Relaxed structures: Fm-3m ScB12(100) on R-3m Sb(0001)

3 cells of ScB12(100) on 5 of Sb(0001), with [001] along [10-10]; the film is strained by +1.4% and −2.5% in the plane and +0.0% along its normal. The learned potential PET-MAD placed the film on the substrate, for up to three pairs of terminations. DFT then relaxed up to 6 Å on each side of the interface, with the rest of the substrate held and the rest of the film rigid, and the same atoms of each slab alone.

The interface (108 B, 40 Sb and 9 Sc atoms), relaxed in r2SCAN+rVV10:
157
Lattice="0 7.4992 0 -10.8241 -3.7496 0 0 0 38.4" pbc="T T F"
Sb -8.659 0.005 6.855
Sb -4.329 0.005 6.855
Sb 0.001 0.005 6.855
Sb -6.494 3.755 6.855
Sb -2.164 3.755 6.855
Sb -8.656 -2.495 8.357
Sb -10.821 1.255 8.357
Sb -6.492 1.255 8.357
Sb -2.162 1.255 8.357
Sb -4.327 5.004 8.357
Sb -10.819 -1.246 10.677
Sb -6.49 -1.246 10.677
Sb -8.654 2.503 10.677
Sb -4.325 2.503 10.677
Sb -2.16 6.253 10.677
Sb -8.659 0 12.166
Sb -4.33 0 12.166
Sb 0 0 12.166
Sb -6.495 3.75 12.166
Sb -2.165 3.75 12.166
Sb -8.659 -2.5 14.428
Sb -6.495 1.25 14.428
Sb -2.165 1.25 14.428
Sb -4.33 4.999 14.428
Sb 0 4.999 14.428
Sb -10.821 -1.255 15.921
Sb -6.452 -1.231 15.966
Sb -8.652 2.467 15.967
Sb -4.378 2.521 15.972
Sb -2.179 6.23 15.97
Sb -8.703 0 18.055
Sb -2.12 3.727 18.059
Sb -4.194 0.009 18.188
Sb -6.601 3.754 18.18
Sb -10.81 -3.56 18.412
Sb -6.477 1.232 19.5
Sb -4.332 4.978 19.504
Sb -0.001 5.033 19.479
Sb -8.798 -2.284 20.14
Sb -1.993 1.473 20.139
B -10.806 0.656 21.601
B -7.192 1.515 21.646
B -3.617 5.26 21.648
B -10.809 -2.224 21.768
B -3.515 0.682 21.764
B -7.275 4.435 21.759
B -9.933 -0.78 21.855
B -2.754 -0.817 21.872
B -4.397 -0.709 21.921
B -8.049 2.941 21.866
B -6.4 3.043 21.914
B -0.861 2.97 21.854
B -10.811 -3.615 22.681
B -7.19 -1.714 22.722
B -7.209 0.181 22.673
B -10.809 1.916 22.727
B -3.612 2.035 22.721
B -3.591 3.927 22.673
B -5.766 -0.754 22.908
B -9.401 2.927 22.88
B -5.037 2.992 22.91
B -1.396 6.676 22.88
B -8.638 -0.764 23.016
B -2.163 2.981 23.005
B -9.646 -3.295 24.12
B -8.434 -2.099 24.106
B -5.901 -2.02 24.104
B -6.111 0.531 24.126
B -1.153 0.459 24.115
B -8.271 0.557 24.134
B -2.364 1.65 24.101
B -9.508 1.716 24.095
B -4.897 1.728 24.107
B -4.696 4.279 24.123
B -2.516 4.294 24.135
B -1.285 5.463 24.096
Sc -10.816 -0.864 24.272
Sc -3.572 -0.794 24.306
Sc -7.227 2.969 24.302
B -7.182 -2.122 25.293
B -8.423 -0.808 25.346
B -10.809 1.6 25.253
B -3.615 1.626 25.291
B -10.812 -3.269 25.432
B -5.987 -0.799 25.389
B -9.636 2.932 25.41
B -2.38 2.937 25.352
B -4.809 2.954 25.389
B -1.165 6.684 25.407
B -7.202 0.446 25.486
B -3.598 4.201 25.479
B -10.812 0.428 26.47
B -3.596 0.428 26.47
B -7.204 4.178 26.47
B -9.599 -0.815 26.586
B -4.809 -0.813 26.589
B -2.383 -0.815 26.586
B -8.417 2.937 26.589
B -5.991 2.934 26.586
B -1.201 2.937 26.589
B -10.809 -2.138 26.71
B -7.201 1.611 26.71
B -3.593 5.361 26.71
B -9.452 -2.022 27.826
Sc -7.202 -0.803 27.824
B -9.726 0.498 27.839
B -4.675 0.503 27.841
B -2.51 0.497 27.839
B -8.558 1.725 27.826
B -5.844 1.728 27.826
B -1.342 1.725 27.826
Sc -10.81 2.947 27.824
Sc -3.594 2.947 27.824
B -6.118 4.247 27.839
B -8.283 4.253 27.841
B -1.067 4.253 27.841
B -4.95 5.475 27.826
B -2.236 5.478 27.826
B -10.81 -2.167 28.898
B -7.202 1.582 28.898
B -3.594 5.332 28.898
B -9.586 -0.843 29.101
B -4.819 -0.842 29.098
B -8.427 2.908 29.098
B -5.979 2.907 29.101
B -1.211 2.908 29.098
B -2.37 6.656 29.101
B -10.81 0.407 29.207
B -3.594 0.407 29.207
B -7.202 4.156 29.207
B -10.81 -3.356 30.111
B -7.202 0.393 30.111
B -3.594 4.143 30.111
B -8.446 -0.824 30.402
B -5.956 -0.822 30.401
B -9.564 2.927 30.401
B -4.838 2.926 30.402
B -2.348 2.927 30.401
B -1.23 6.675 30.402
B -7.201 -2.252 30.53
B -10.809 1.498 30.53
B -3.593 1.498 30.53
Sc -10.81 -0.879 31.249
Sc -3.594 -0.879 31.249
Sc -7.202 2.871 31.249
B -8.679 -2.219 31.361
B -9.332 1.532 31.359
B -5.071 1.53 31.361
B -2.116 1.532 31.359
B -5.724 5.281 31.359
B -1.463 5.28 31.361
B -9.945 -3.244 31.611
B -8.068 0.503 31.61
B -6.337 0.505 31.611
B -0.852 0.503 31.61
B -4.46 4.253 31.61
B -2.729 4.255 31.611

The strained slab of Fm-3m ScB12(100) alone (108 B and 9 Sc atoms), relaxed in r2SCAN+rVV10:
117
Lattice="0 7.4992 0 -10.8241 -3.7496 0 0 0 23.04" pbc="T T F"
B -10.82 -2.157 6.643
B -7.212 1.593 6.643
B -0.811 2.999 6.65
B -3.603 5.342 6.643
B -9.997 -0.752 6.664
B -4.419 -0.751 6.651
B -2.78 -0.752 6.663
B -10.818 0.654 6.707
B -3.601 0.654 6.707
B -8.027 2.999 6.65
B -6.388 2.998 6.664
B -7.21 4.404 6.707
B -10.815 -3.561 7.45
B -7.207 0.188 7.45
B -3.599 3.938 7.45
B -7.208 -1.691 7.507
B -10.816 2.058 7.507
B -3.599 2.058 7.507
B -8.639 -0.734 7.684
B -5.777 -0.733 7.668
B -9.385 3.016 7.668
B -5.031 3.015 7.684
B -2.169 3.016 7.668
B -1.423 6.765 7.684
B -9.686 -3.205 8.901
B -8.483 -1.991 8.883
B -5.918 -1.98 8.877
B -6.078 0.545 8.901
B -8.327 0.557 8.899
B -1.111 0.557 8.899
B -9.526 1.77 8.877
B -4.875 1.759 8.883
B -2.31 1.77 8.877
B -4.719 4.306 8.899
B -2.47 4.294 8.901
B -1.267 5.509 8.883
Sc -10.811 -0.753 9.139
Sc -3.595 -0.753 9.139
Sc -7.203 2.997 9.139
B -7.2 -2.072 10.063
B -10.808 1.677 10.063
B -3.592 1.677 10.063
B -10.811 -3.221 10.238
B -6.007 -0.752 10.187
B -8.4 -0.749 10.182
B -7.203 0.529 10.238
B -9.615 2.997 10.187
B -4.792 3 10.182
B -2.399 2.997 10.187
B -3.595 4.279 10.238
B -1.183 6.75 10.182
B -10.809 0.488 11.261
B -3.593 0.488 11.261
B -7.201 4.238 11.261
B -9.596 -0.755 11.378
B -4.806 -0.752 11.381
B -2.38 -0.755 11.378
B -8.414 2.997 11.381
B -5.988 2.995 11.378
B -1.198 2.997 11.381
B -10.806 -2.078 11.502
B -7.198 1.672 11.502
B -3.59 5.421 11.502
B -9.449 -1.961 12.618
Sc -7.199 -0.742 12.616
B -9.724 0.558 12.63
B -4.672 0.563 12.632
B -2.507 0.558 12.63
B -8.556 1.785 12.617
B -5.841 1.788 12.618
B -1.339 1.785 12.617
Sc -10.807 3.007 12.616
Sc -3.591 3.007 12.616
B -8.28 4.313 12.632
B -6.116 4.307 12.63
B -1.064 4.313 12.632
B -4.947 5.535 12.617
B -2.233 5.538 12.618
B -10.807 -2.107 13.69
B -7.199 1.643 13.69
B -3.591 5.392 13.69
B -9.584 -0.783 13.893
B -4.817 -0.782 13.89
B -2.368 -0.782 13.893
B -8.425 2.968 13.89
B -5.976 2.967 13.893
B -1.209 2.968 13.89
B -10.807 0.467 13.999
B -3.591 0.467 13.999
B -7.199 4.217 13.999
B -10.808 -3.296 14.903
B -7.2 0.454 14.903
B -3.591 4.203 14.903
B -8.443 -0.764 15.194
B -5.953 -0.762 15.193
B -9.561 2.988 15.193
B -4.835 2.986 15.194
B -2.345 2.988 15.193
B -1.227 6.736 15.194
B -7.199 -2.191 15.321
B -10.807 1.558 15.321
B -3.591 1.558 15.321
Sc -10.807 -0.818 16.041
Sc -3.591 -0.818 16.041
Sc -7.199 2.931 16.041
B -8.677 -2.159 16.153
B -9.329 1.592 16.151
B -5.069 1.591 16.153
B -2.113 1.592 16.151
B -5.721 5.342 16.151
B -1.461 5.34 16.153
B -9.943 -3.184 16.403
B -8.065 0.564 16.402
B -6.335 0.566 16.403
B -0.849 0.564 16.402
B -4.457 4.313 16.402
B -2.727 4.315 16.403

The interface (108 B, 40 Sb and 9 Sc atoms), relaxed in r2SCAN+rVV10:
157
Lattice="0 7.4992 0 -10.8241 -3.7496 0 0 0 38.4" pbc="T T F"
Sb -8.659 0.005 6.809
Sb -4.329 0.005 6.809
Sb 0.001 0.005 6.809
Sb -6.494 3.755 6.809
Sb -2.164 3.755 6.809
Sb -8.656 -2.495 8.31
Sb -10.821 1.255 8.31
Sb -6.492 1.255 8.31
Sb -2.162 1.255 8.31
Sb -4.327 5.004 8.31
Sb -10.819 -1.246 10.63
Sb -6.49 -1.246 10.63
Sb -8.654 2.503 10.63
Sb -4.325 2.503 10.63
Sb -2.16 6.253 10.63
Sb -8.659 0 12.12
Sb -4.33 0 12.12
Sb 0 0 12.12
Sb -6.495 3.75 12.12
Sb -2.165 3.75 12.12
Sb -8.659 -2.5 14.382
Sb -6.495 1.25 14.382
Sb -2.165 1.25 14.382
Sb -4.33 4.999 14.382
Sb 0 4.999 14.382
Sb -6.499 -1.253 15.857
Sb -10.818 -1.249 15.858
Sb -8.653 2.475 15.897
Sb -4.391 2.551 15.94
Sb -2.104 6.301 15.936
Sb -10.702 -3.651 18.035
Sb -4.35 -0.032 17.997
Sb -2.153 3.72 17.997
Sb -6.629 3.846 18.032
Sb -8.673 0.239 18.568
Sb -2.143 1.177 19.348
Sb -4.358 4.927 19.348
Sb -6.298 1.51 19.669
Sb -0.218 5.256 19.677
Sb -8.682 -2.259 20.212
B -6.497 2.268 21.938
B -0.03 6.018 21.945
B -10.078 -1.505 21.995
B -7.275 -1.505 22.004
B -4.22 -0.355 22.043
B -2.307 3.388 22.049
B -5.954 -0.412 22.053
B -0.574 3.33 22.055
B -9.562 3.386 22.057
B -7.793 3.381 22.051
Sc -8.673 0.915 22.177
Sc -1.496 1.014 22.24
B -3.613 2.375 22.248
Sc -5.024 4.77 22.241
B -2.916 6.134 22.243
B -5.109 2.413 22.988
B -1.421 6.16 22.99
B -8.677 -1.392 23.071
B -6.353 1.014 23.149
B -9.944 -2.729 23.212
B -3.828 0.998 23.186
B -2.704 4.749 23.174
B -7.405 4.766 23.211
B -0.173 4.761 23.154
B -5.085 -0.152 23.52
B -8.673 3.589 23.495
B -1.44 3.604 23.523
B -8.675 -0.256 24.343
B -1.442 -0.217 24.318
B -5.086 3.532 24.317
B -9.856 1.017 24.434
B -7.494 1.018 24.428
B -2.68 1.01 24.469
B -0.239 1.021 24.483
B -6.29 4.769 24.486
B -3.851 4.759 24.461
B -5.068 -1.361 24.714
B -8.674 2.393 24.694
B -1.46 2.392 24.718
Sc -8.675 -2.706 25.732
B -6.434 -1.54 25.743
B -9.758 -0.309 25.714
B -7.592 -0.305 25.712
B -2.508 -0.342 25.707
B -10.046 2.189 25.724
B -7.303 2.181 25.723
B -2.841 2.194 25.731
B -0.092 2.206 25.743
B -6.121 3.405 25.711
B -4.021 3.411 25.705
B -3.687 5.937 25.729
B -0.405 7.159 25.712
Sc -5.069 0.999 25.801
Sc -1.456 4.753 25.799
B -5.067 -1.446 26.849
B -8.675 2.304 26.849
B -1.459 2.304 26.849
B -9.893 0.981 26.969
B -7.463 0.983 26.971
B -2.677 0.981 26.969
B -0.246 0.983 26.971
B -6.285 4.73 26.969
B -3.855 4.732 26.971
B -8.678 -0.258 27.088
B -1.462 -0.258 27.088
B -5.069 3.492 27.088
B -5.069 -0.307 28.116
B -8.677 3.442 28.116
B -1.461 3.442 28.116
B -9.872 -2.772 28.188
B -8.676 -1.465 28.239
B -6.264 0.978 28.188
B -3.874 0.977 28.183
B -5.068 2.285 28.239
B -7.482 4.727 28.183
B -2.656 4.727 28.188
B -0.266 4.727 28.183
B -1.46 6.034 28.239
Sc -8.679 0.969 29.227
Sc -1.463 0.969 29.227
Sc -5.071 4.719 29.227
B -6.207 -0.344 29.444
B -3.929 -0.339 29.443
B -9.815 3.406 29.444
B -7.537 3.411 29.443
B -2.599 3.406 29.444
B -0.321 3.411 29.443
B -9.907 -1.507 29.46
B -7.443 -1.512 29.459
B -6.299 2.242 29.46
B -3.835 2.238 29.459
B -2.691 5.992 29.46
B -0.227 5.988 29.459
B -10.104 -2.792 30.624
B -6.496 0.957 30.624
B -3.643 0.958 30.627
B -7.251 4.707 30.627
B -2.888 4.707 30.624
B -0.035 4.707 30.627
B -8.676 -1.849 30.865
B -5.069 0.033 30.879
B -5.068 1.9 30.865
B -8.677 3.782 30.879
B -1.461 3.782 30.879
B -1.46 5.65 30.865
B -9.486 0.955 31.623
B -7.868 0.957 31.617
B -2.27 0.955 31.623
B -0.652 0.957 31.617
B -5.878 4.704 31.623
B -4.26 4.707 31.617
B -5.069 -1.365 31.695
B -8.678 -0.465 31.695
B -1.462 -0.465 31.695
B -8.677 2.385 31.695
B -1.461 2.385 31.695
B -5.07 3.285 31.695

The strained slab of Fm-3m ScB12(100) alone (108 B and 9 Sc atoms), relaxed in r2SCAN+rVV10:
117
Lattice="0 7.4992 0 -10.8241 -3.7496 0 0 0 23.04" pbc="T T F"
B -5.94 -0.198 6.669
B -4.194 -0.19 6.665
B -9.548 3.551 6.669
B -7.802 3.559 6.665
B -2.332 3.551 6.669
B -0.586 3.559 6.665
B -10.138 -1.231 6.899
B -7.213 -1.248 6.901
B -10.821 2.502 6.901
B -6.53 2.518 6.899
B -3.605 2.502 6.901
B -2.922 6.268 6.899
Sc -8.674 1.182 6.967
Sc -1.458 1.182 6.967
Sc -5.066 4.932 6.967
B -8.677 -1.175 7.714
B -5.069 2.575 7.714
B -1.461 6.324 7.714
B -9.921 -2.609 7.847
B -6.313 1.141 7.847
B -2.705 4.891 7.847
B -3.827 1.139 7.872
B -7.435 4.889 7.872
B -0.219 4.889 7.872
B -5.067 -0.069 8.159
B -8.675 3.68 8.159
B -1.459 3.68 8.159
B -8.675 -0.08 9.038
B -1.458 -0.08 9.038
B -5.066 3.669 9.038
B -9.913 1.141 9.166
B -7.441 1.142 9.15
B -2.697 1.141 9.166
B -0.225 1.142 9.15
B -6.305 4.891 9.166
B -3.833 4.892 9.15
B -5.067 -1.268 9.36
B -8.675 2.482 9.36
B -1.459 2.482 9.36
B -6.429 -1.422 10.428
B -9.741 -0.204 10.409
B -7.602 -0.197 10.409
B -2.525 -0.204 10.409
B -10.037 2.328 10.428
B -7.305 2.315 10.422
B -2.821 2.328 10.428
B -0.089 2.315 10.422
B -6.133 3.545 10.409
B -3.994 3.553 10.409
B -3.697 6.064 10.422
B -0.386 7.302 10.409
Sc -8.667 -2.627 10.52
Sc -5.059 1.123 10.52
Sc -1.451 4.873 10.52
B -5.062 -1.317 11.553
B -8.67 2.433 11.553
B -1.454 2.433 11.553
B -9.888 1.109 11.672
B -7.457 1.111 11.674
B -2.672 1.109 11.672
B -0.241 1.111 11.674
B -6.28 4.859 11.672
B -3.849 4.861 11.674
B -8.672 -0.129 11.791
B -1.456 -0.129 11.791
B -5.064 3.62 11.791
B -5.064 -0.179 12.819
B -8.672 3.571 12.819
B -1.456 3.571 12.819
B -9.867 -2.643 12.892
B -8.671 -1.337 12.943
B -6.259 1.106 12.892
B -3.869 1.105 12.886
B -5.062 2.413 12.943
B -7.477 4.855 12.886
B -2.651 4.856 12.892
B -0.261 4.855 12.886
B -1.454 6.163 12.943
Sc -8.674 1.098 13.93
Sc -1.458 1.098 13.93
Sc -5.066 4.847 13.93
B -6.201 -0.215 14.148
B -3.923 -0.21 14.147
B -9.809 3.534 14.148
B -7.531 3.54 14.147
B -2.593 3.534 14.148
B -0.315 3.54 14.147
B -9.902 -1.379 14.164
B -7.438 -1.383 14.162
B -6.294 2.371 14.164
B -3.83 2.366 14.162
B -2.686 6.12 14.164
B -0.222 6.116 14.162
B -10.098 -2.664 15.327
B -6.49 1.086 15.327
B -3.637 1.086 15.331
B -7.245 4.836 15.331
B -2.882 4.835 15.327
B -0.029 4.836 15.331
B -8.671 -1.721 15.568
B -5.064 0.161 15.583
B -5.062 2.029 15.568
B -8.672 3.911 15.583
B -1.456 3.911 15.583
B -1.454 5.779 15.568
B -9.481 1.083 16.326
B -7.863 1.086 16.32
B -2.265 1.083 16.326
B -0.647 1.086 16.32
B -5.873 4.833 16.326
B -4.255 4.835 16.32
B -5.064 -1.236 16.398
B -8.672 -0.336 16.398
B -1.456 -0.336 16.398
B -8.672 2.513 16.398
B -1.456 2.513 16.398
B -5.064 3.414 16.398
